Relaxed structures from a DFT study of SiMe3Cl adsorbed on hydroxylated monoclinic HfO2(-111), with 2.3 terminal OH, 2.3 bridging OH and 2.3 H2O per nm²

They can include metastable forms and reference structures, such as a clean host or a free molecule. Learned potentials proposed many of the starting structures, and made any amorphous part.

A slab (C3ClH33Hf36O84Si), relaxed in r2SCAN+rVV10 with the first 54 atoms held:
158
Lattice="11.8704 0 0 -4.9449 11.0328 0 0 0 32" pbc="T T F"
H 5.781 0.335 5.001
H 0.175 4.016 5.002
H 6.436 7.677 5
H 2.74 1.61 5.149
H 3.403 8.965 5.148
O 3.085 2.509 5.249
H 2.27 3.106 5.204
H 9.008 5.277 5.155
O -2.521 6.178 5.25
H 8.532 6.772 5.204
O 3.746 9.864 5.249
H 2.93 10.46 5.204
O 6.57 0.337 5.549
O 7.226 7.679 5.548
O 0.965 4.016 5.55
H 7.351 2.435 5.778
H 1.745 6.111 5.779
H -3.86 9.795 5.774
O 7.866 3.129 6.224
O 2.26 6.805 6.224
O -3.345 10.486 6.223
O 10.631 0.476 6.784
O 5.026 4.154 6.785
O -0.58 7.831 6.784
O 4.208 0.469 6.934
O -1.397 4.146 6.936
O 4.867 7.824 6.936
Hf 9.511 2.274 7.338
Hf 3.906 5.952 7.338
Hf -1.699 9.63 7.337
Hf 3.778 2.548 7.42
Hf -1.828 6.225 7.42
Hf 4.438 9.903 7.42
O 8.237 0.675 7.487
O 2.632 4.353 7.487
O -2.974 8.031 7.483
Hf 6.253 0.118 7.598
O 1.75 1.951 7.561
Hf 0.649 3.796 7.598
O 8.016 5.628 7.565
Hf 6.913 7.473 7.598
O 2.41 9.307 7.561
Hf 0.501 0.396 7.899
Hf 6.766 4.074 7.9
Hf 1.161 7.751 7.899
O 5.815 2.093 8.199
O 0.21 5.771 8.199
O 6.476 9.449 8.198
O -0.583 2.231 8.48
O 5.682 5.909 8.48
O 0.077 9.586 8.479
O 8.479 3.11 8.806
O 2.873 6.789 8.806
O -2.731 10.466 8.805
O 3.74 2.849 9.46
O -1.866 6.526 9.458
O 4.399 10.205 9.459
O 6.619 0.163 9.84
O 1.014 3.841 9.84
O 7.28 7.516 9.838
O 0.204 0.295 10.023
O 6.471 3.97 10.022
O 0.864 7.647 10.021
Hf 5.463 1.995 10.36
Hf -0.142 5.67 10.357
Hf 6.122 9.35 10.359
O 4.205 0.414 10.601
Hf -0.267 2.297 10.633
O -1.4 4.091 10.6
Hf 6.001 5.969 10.616
O 4.866 7.768 10.601
Hf 0.395 9.648 10.616
O 9.648 1.683 10.822
Hf 8.514 3.485 10.813
O 4.042 5.361 10.815
Hf 2.904 7.162 10.808
O -1.563 9.038 10.814
Hf -2.702 10.842 10.807
Hf 8.393 0.1 11.039
Hf 2.788 3.78 11.039
Hf -2.818 7.457 11.035
O 1.769 1.809 11.393
O 8.039 5.481 11.395
O 2.433 9.158 11.392
O 7.236 1.941 11.575
O 1.626 5.614 11.576
O -3.978 9.294 11.568
O 4.514 2.923 11.94
O -1.092 6.595 11.939
O 5.169 10.273 11.94
O 6.022 6.325 12.627
O 0.417 10.003 12.627
O -0.251 2.663 12.651
O 3.232 7.218 12.939
O -2.37 10.897 12.936
O 8.849 3.552 12.96
O 2.439 3.681 13.19
O -3.173 7.362 13.179
O 3.085 11.026 13.186
Hf 1.484 1.701 13.517
Hf 7.751 5.381 13.519
Hf 2.146 9.056 13.518
O 0.238 0.135 13.845
Hf 7.605 1.966 13.8
Hf 1.995 5.646 13.804
O 0.896 7.498 13.836
Hf -3.614 9.325 13.796
O 5.616 1.412 13.907
O 6.506 3.821 13.857
O 6.274 8.764 13.914
Hf 4.476 3.223 13.972
O 0.01 5.092 13.953
Hf -1.13 6.911 13.962
Hf 5.132 10.58 13.972
Hf 4.994 7.18 14.093
Hf -0.609 10.86 14.092
Hf -1.272 3.506 14.159
O 9.644 1.597 14.45
O 4.038 5.299 14.482
O -1.571 8.98 14.479
O 3.229 1.624 14.631
O -2.384 5.338 14.63
O 3.882 8.976 14.635
O 0.436 2.614 15.176
O 6.648 6.332 15.201
O 1.042 9.998 15.201
H 7.162 7.045 15.622
H 1.562 10.694 15.64
H 0.932 3.273 15.685
O 7.271 1.733 15.848
O 1.696 5.494 15.871
O -3.931 9.073 15.85
H 5.99 2.655 16.18
O 5.174 3.257 16.155
H 5.526 4.156 16.22
H 0.425 6.408 16.172
O -0.407 6.992 16.15
H -0.073 7.901 16.192
H 6.636 10.011 16.196
O 5.818 10.6 16.157
H 11.092 0.469 16.28
H 8.059 1.799 16.398
H 2.501 5.511 16.395
H -3.129 9.084 16.38
Cl 10.027 3.238 17.147
H -2.685 6.5 17.066
H 7.693 5.655 17.492
C 8.635 6.039 17.886
H 0.015 5.677 18.413
Si 9.645 4.692 18.647
H 8.408 6.805 18.633
C -0.558 5.248 19.236
H 7.767 3.371 19.559
H 0.009 4.415 19.656
C 8.71 3.756 19.952
H -0.666 6.013 20.01
H 9.29 2.914 20.332
H 8.479 4.415 20.794

A slab (C3ClH33Hf36O84Si), relaxed in r2SCAN+rVV10 with the first 54 atoms held:
158
Lattice="11.8704 0 0 -4.9449 11.0328 0 0 0 32" pbc="T T F"
H 5.781 0.335 5.001
H 0.175 4.016 5.002
H 6.436 7.677 5
H 2.74 1.61 5.149
H 3.403 8.965 5.148
O 3.085 2.509 5.249
H 2.27 3.106 5.204
H 9.008 5.277 5.155
O -2.521 6.178 5.25
H 8.532 6.772 5.204
O 3.746 9.864 5.249
H 2.93 10.46 5.204
O 6.57 0.337 5.549
O 7.226 7.679 5.548
O 0.965 4.016 5.55
H 7.351 2.435 5.778
H 1.745 6.111 5.779
H -3.86 9.795 5.774
O 7.866 3.129 6.224
O 2.26 6.805 6.224
O -3.345 10.486 6.223
O 10.631 0.476 6.784
O 5.026 4.154 6.785
O -0.58 7.831 6.784
O 4.208 0.469 6.934
O -1.397 4.146 6.936
O 4.867 7.824 6.936
Hf 9.511 2.274 7.338
Hf 3.906 5.952 7.338
Hf -1.699 9.63 7.337
Hf 3.778 2.548 7.42
Hf -1.828 6.225 7.42
Hf 4.438 9.903 7.42
O 8.237 0.675 7.487
O 2.632 4.353 7.487
O -2.974 8.031 7.483
Hf 6.253 0.118 7.598
O 1.75 1.951 7.561
Hf 0.649 3.796 7.598
O 8.016 5.628 7.565
Hf 6.913 7.473 7.598
O 2.41 9.307 7.561
Hf 0.501 0.396 7.899
Hf 6.766 4.074 7.9
Hf 1.161 7.751 7.899
O 5.815 2.093 8.199
O 0.21 5.771 8.199
O 6.476 9.449 8.198
O -0.583 2.231 8.48
O 5.682 5.909 8.48
O 0.077 9.586 8.479
O 8.479 3.11 8.806
O 2.873 6.789 8.806
O -2.731 10.466 8.805
O 3.738 2.85 9.459
O -1.865 6.528 9.46
O 4.4 10.203 9.459
O 6.619 0.16 9.838
O 1.014 3.841 9.84
O 7.279 7.518 9.84
O 0.204 0.291 10.021
O 6.469 3.973 10.024
O 0.866 7.647 10.022
Hf 5.461 1.995 10.359
Hf -0.142 5.673 10.36
Hf 6.124 9.348 10.357
O 4.205 0.413 10.601
Hf -0.265 2.292 10.616
O -1.4 4.092 10.601
Hf 5.998 5.975 10.634
O 4.865 7.769 10.6
Hf 0.396 9.647 10.616
O 9.648 1.683 10.815
Hf 8.508 3.487 10.807
O 4.043 5.361 10.822
Hf 2.908 7.162 10.813
O -1.563 9.038 10.815
Hf -2.701 10.839 10.808
Hf 8.393 0.102 11.035
Hf 2.788 3.778 11.04
Hf -2.817 7.457 11.039
O 1.772 1.803 11.392
O 8.034 5.487 11.393
O 2.434 9.158 11.395
O 7.232 1.939 11.568
O 1.631 5.619 11.575
O -3.979 9.292 11.576
O 4.509 2.918 11.94
O -1.091 6.6 11.94
O 5.174 10.273 11.939
O -0.243 2.649 12.627
O 0.417 10.004 12.627
O 6.014 6.341 12.651
O 8.841 3.542 12.936
O -2.373 10.896 12.939
O 3.244 7.229 12.96
O 8.038 0.007 13.179
O 2.425 3.671 13.187
O -3.166 7.359 13.19
Hf 1.485 1.701 13.518
Hf 7.749 5.378 13.517
Hf 2.146 9.059 13.519
O 0.236 0.143 13.836
Hf 7.597 1.97 13.796
O 6.503 3.812 13.845
Hf 2 5.644 13.801
Hf -3.61 9.323 13.805
O 5.614 1.409 13.914
O 0.011 5.09 13.909
O 0.901 7.499 13.856
Hf 4.472 3.225 13.972
Hf -1.129 6.901 13.972
O 6.276 8.77 13.953
Hf 5.135 10.588 13.962
Hf -1.269 3.505 14.092
Hf -0.611 10.858 14.092
Hf 4.994 7.184 14.159
O 9.64 1.625 14.48
O 4.04 5.275 14.451
O -1.567 8.977 14.482
O 3.221 1.621 14.635
O -2.376 5.301 14.631
O 3.881 9.016 14.63
O 0.381 2.643 15.201
O 6.702 6.292 15.176
O 1.042 10.01 15.2
H 0.902 3.337 15.642
H 1.556 10.722 15.621
H 7.197 6.951 15.685
O 1.669 5.419 15.849
O 7.279 1.719 15.85
O -3.909 9.171 15.871
H 11.138 0.544 16.193
H 5.976 2.656 16.196
O 5.158 3.245 16.157
H 0.387 6.337 16.18
O -0.431 6.938 16.155
H -0.081 7.838 16.219
H 6.689 10.083 16.172
O 5.858 10.668 16.151
H 5.486 4.147 16.281
H 8.081 1.729 16.38
H 2.457 5.485 16.399
H -3.104 9.187 16.395
H 3.575 10.178 17.061
Cl 4.433 6.922 17.151
H 2.083 9.329 17.48
C 3.021 9.716 17.88
H 6.266 9.375 18.431
Si 4.031 8.374 18.647
H 2.787 10.483 18.624
C 5.69 8.94 19.249
H 2.155 7.04 19.541
H 6.261 8.111 19.672
C 3.09 7.434 19.945
H 5.572 9.702 20.024
H 3.672 6.597 20.333
H 2.844 8.093 20.782

A slab (C3ClH33Hf36O84Si), relaxed in r2SCAN+rVV10 with the first 54 atoms held:
158
Lattice="11.8704 0 0 -4.9449 11.0328 0 0 0 32" pbc="T T F"
H 5.781 0.335 5.001
H 0.175 4.016 5.002
H 6.436 7.677 5
H 2.74 1.61 5.149
H 3.403 8.965 5.148
O 3.085 2.509 5.249
H 2.27 3.106 5.204
H 9.008 5.277 5.155
O -2.521 6.178 5.25
H 8.532 6.772 5.204
O 3.746 9.864 5.249
H 2.93 10.46 5.204
O 6.57 0.337 5.549
O 7.226 7.679 5.548
O 0.965 4.016 5.55
H 7.351 2.435 5.778
H 1.745 6.111 5.779
H -3.86 9.795 5.774
O 7.866 3.129 6.224
O 2.26 6.805 6.224
O -3.345 10.486 6.223
O 10.631 0.476 6.784
O 5.026 4.154 6.785
O -0.58 7.831 6.784
O 4.208 0.469 6.934
O -1.397 4.146 6.936
O 4.867 7.824 6.936
Hf 9.511 2.274 7.338
Hf 3.906 5.952 7.338
Hf -1.699 9.63 7.337
Hf 3.778 2.548 7.42
Hf -1.828 6.225 7.42
Hf 4.438 9.903 7.42
O 8.237 0.675 7.487
O 2.632 4.353 7.487
O -2.974 8.031 7.483
Hf 6.253 0.118 7.598
O 1.75 1.951 7.561
Hf 0.649 3.796 7.598
O 8.016 5.628 7.565
Hf 6.913 7.473 7.598
O 2.41 9.307 7.561
Hf 0.501 0.396 7.899
Hf 6.766 4.074 7.9
Hf 1.161 7.751 7.899
O 5.815 2.093 8.199
O 0.21 5.771 8.199
O 6.476 9.449 8.198
O -0.583 2.231 8.48
O 5.682 5.909 8.48
O 0.077 9.586 8.479
O 8.479 3.11 8.806
O 2.873 6.789 8.806
O -2.731 10.466 8.805
O 3.739 2.848 9.459
O -1.867 6.529 9.459
O 4.4 10.205 9.46
O 6.619 0.163 9.84
O 1.014 3.838 9.838
O 7.28 7.518 9.84
O 0.206 0.292 10.022
O 6.469 3.969 10.021
O 0.864 7.65 10.024
Hf 5.463 1.992 10.358
Hf -0.144 5.673 10.359
Hf 6.123 9.35 10.36
O 4.205 0.413 10.6
Hf -0.264 2.292 10.616
O -1.4 4.091 10.601
Hf 6 5.97 10.617
O 4.866 7.77 10.601
Hf 0.393 9.652 10.633
O 9.647 1.683 10.815
Hf 8.509 3.484 10.808
O 4.042 5.361 10.814
Hf 2.903 7.165 10.807
O -1.563 9.038 10.822
Hf -2.697 10.84 10.813
Hf 8.393 0.102 11.039
Hf 2.787 3.78 11.035
Hf -2.818 7.456 11.04
O 1.774 1.803 11.395
O 8.037 5.48 11.392
O 2.429 9.164 11.393
O 7.231 1.936 11.575
O 1.627 5.617 11.568
O -3.974 9.296 11.575
O 4.514 2.918 11.939
O -1.096 6.596 11.94
O 5.174 10.277 11.94
O -0.243 2.648 12.627
O 6.022 6.326 12.627
O 0.409 10.018 12.651
O 8.837 3.541 12.939
O 3.235 7.219 12.936
O -2.361 10.907 12.96
O 8.044 0.003 13.19
O 2.432 3.685 13.179
O -3.18 7.348 13.187
Hf 1.485 1.704 13.519
Hf 7.751 5.378 13.518
Hf 2.144 9.056 13.517
Hf 7.6 1.968 13.804
O 6.501 3.82 13.838
Hf 1.991 5.647 13.796
O 0.898 7.49 13.845
Hf -3.605 9.322 13.801
O 0.24 0.143 13.857
O 0.009 5.087 13.914
O 6.276 8.768 13.909
O 5.615 1.414 13.952
Hf 4.475 3.233 13.963
Hf -1.133 6.902 13.972
Hf 5.136 10.578 13.972
Hf -1.272 3.502 14.092
Hf 4.996 7.182 14.092
Hf -0.612 10.861 14.158
O 9.643 1.621 14.482
O 4.034 5.302 14.48
O -1.566 8.953 14.451
O 3.221 1.66 14.63
O 9.486 5.299 14.635
O 3.889 8.979 14.631
O 0.383 2.655 15.2
O 6.647 6.32 15.201
O 1.096 9.97 15.176
H 0.897 3.367 15.621
H 7.167 7.015 15.641
H 1.592 10.63 15.684
O -3.937 9.095 15.849
O 7.3 1.812 15.87
O 1.673 5.395 15.851
H 11.129 0.482 16.22
H 6.028 2.725 16.173
O 5.197 3.311 16.152
H 5.534 4.219 16.194
H 0.37 6.334 16.196
O -0.448 6.923 16.157
H 6.652 10.014 16.18
O 5.834 10.614 16.155
H -0.118 7.824 16.281
H 8.105 1.828 16.395
H 2.475 5.406 16.38
H -3.149 9.161 16.398
H 2.917 2.82 17.069
Cl -1.178 10.596 17.15
H 1.421 1.973 17.478
C 2.359 2.357 17.884
H 5.594 2.018 18.447
H 2.123 3.123 18.629
Si 3.362 1.01 18.651
C 5.021 1.572 19.26
H -3.465 10.71 19.532
H 5.593 0.739 19.672
C 2.414 0.066 19.94
H 4.9 2.325 20.044
H -1.952 10.259 20.327
H 2.167 0.722 20.78

A slab (C3ClH33Hf36O84Si), relaxed in r2SCAN+rVV10 with the first 54 atoms held:
158
Lattice="11.8704 0 0 -4.9449 11.0328 0 0 0 32" pbc="T T F"
H 5.781 0.335 5.001
H 0.175 4.016 5.002
H 6.436 7.677 5
H 2.74 1.61 5.149
H 3.403 8.965 5.148
O 3.085 2.509 5.249
H 2.27 3.106 5.204
H 9.008 5.277 5.155
O -2.521 6.178 5.25
H 8.532 6.772 5.204
O 3.746 9.864 5.249
H 2.93 10.46 5.204
O 6.57 0.337 5.549
O 7.226 7.679 5.548
O 0.965 4.016 5.55
H 7.351 2.435 5.778
H 1.745 6.111 5.779
H -3.86 9.795 5.774
O 7.866 3.129 6.224
O 2.26 6.805 6.224
O -3.345 10.486 6.223
O 10.631 0.476 6.784
O 5.026 4.154 6.785
O -0.58 7.831 6.784
O 4.208 0.469 6.934
O -1.397 4.146 6.936
O 4.867 7.824 6.936
Hf 9.511 2.274 7.338
Hf 3.906 5.952 7.338
Hf -1.699 9.63 7.337
Hf 3.778 2.548 7.42
Hf -1.828 6.225 7.42
Hf 4.438 9.903 7.42
O 8.237 0.675 7.487
O 2.632 4.353 7.487
O -2.974 8.031 7.483
Hf 6.253 0.118 7.598
O 1.75 1.951 7.561
Hf 0.649 3.796 7.598
O 8.016 5.628 7.565
Hf 6.913 7.473 7.598
O 2.41 9.307 7.561
Hf 0.501 0.396 7.899
Hf 6.766 4.074 7.9
Hf 1.161 7.751 7.899
O 5.815 2.093 8.199
O 0.21 5.771 8.199
O 6.476 9.449 8.198
O -0.583 2.231 8.48
O 5.682 5.909 8.48
O 0.077 9.586 8.479
O 8.479 3.11 8.806
O 2.873 6.789 8.806
O -2.731 10.466 8.805
O 3.737 2.847 9.459
O -1.867 6.525 9.462
O 4.399 10.2 9.46
O 6.618 0.159 9.838
O 1.013 3.84 9.84
O 7.279 7.517 9.84
O 0.205 0.29 10.022
O 6.47 3.972 10.022
O 0.865 7.647 10.022
Hf 5.46 1.994 10.359
Hf -0.144 5.673 10.363
Hf 6.123 9.348 10.36
O 4.205 0.413 10.608
Hf -0.264 2.291 10.617
O -1.399 4.092 10.608
Hf 6 5.972 10.624
O 4.866 7.769 10.606
Hf 0.395 9.646 10.616
O 9.646 1.682 10.811
Hf 8.509 3.485 10.807
O 4.041 5.361 10.815
Hf 2.906 7.162 10.813
O -1.566 9.039 10.809
Hf -2.702 10.838 10.81
Hf 8.393 0.101 11.036
Hf 2.787 3.779 11.039
Hf -2.816 7.456 11.043
O 1.772 1.802 11.396
O 8.036 5.484 11.396
O 2.431 9.158 11.398
O 7.232 1.939 11.568
O 1.629 5.617 11.576
O -3.98 9.29 11.579
O 4.513 2.929 11.938
O -1.088 6.61 11.945
O 5.176 10.278 11.942
O -0.249 2.635 12.63
O 6.015 6.327 12.641
O 0.405 9.986 12.63
O 8.835 3.537 12.937
O -2.378 10.893 12.943
O 3.233 7.221 12.954
O 8.035 0.004 13.177
O 2.428 3.67 13.186
O -3.17 7.354 13.195
Hf 1.481 1.698 13.525
Hf 7.75 5.373 13.521
Hf 2.138 9.058 13.523
Hf 7.593 1.965 13.793
Hf 1.993 5.638 13.806
Hf -3.614 9.319 13.809
O 0.237 0.137 13.861
O 5.604 1.411 13.889
O 6.504 3.812 13.863
O 0.003 5.087 13.892
O 0.905 7.493 13.894
O 6.271 8.765 13.936
Hf 4.468 3.221 13.971
Hf -1.129 6.901 13.985
Hf 5.13 10.584 13.97
Hf -1.271 3.5 14.095
Hf 4.994 7.175 14.125
Hf -0.613 10.854 14.097
O 9.633 1.62 14.483
O 4.035 5.285 14.468
O -1.572 8.975 14.493
O 3.221 1.622 14.637
O 9.489 5.295 14.63
O 3.878 9.004 14.623
O 0.384 2.653 15.197
O 6.677 6.302 15.189
O 1.061 10.043 15.192
H 0.898 3.361 15.627
H 7.191 6.987 15.649
H 1.562 10.792 15.57
O 7.252 1.66 15.837
O 1.648 5.328 15.841
O -3.934 9.098 15.867
H 11.128 0.499 16.233
H 5.958 2.624 16.197
O 5.166 3.247 16.155
H 5.547 4.134 16.227
H 0.334 6.236 16.21
O -0.475 6.84 16.168
H 6.667 10.038 16.189
O 5.842 10.628 16.163
H 8.04 1.64 16.387
H 2.399 5.331 16.441
H -0.136 7.717 16.391
H -3.137 9.113 16.404
H 3.714 7.282 16.474
H 5.28 7.975 16.99
C 4.426 7.366 17.301
H 2.424 9.928 17.335
H 4.775 6.37 17.576
H 3.964 10.515 17.97
C 3.062 9.95 18.22
Si 3.525 8.222 18.694
Cl 1.755 7.146 18.967
H 2.527 10.461 19.021
H 5.439 8.664 20.17
C 4.489 8.134 20.278
H 4.707 7.101 20.553
H 3.938 8.594 21.099
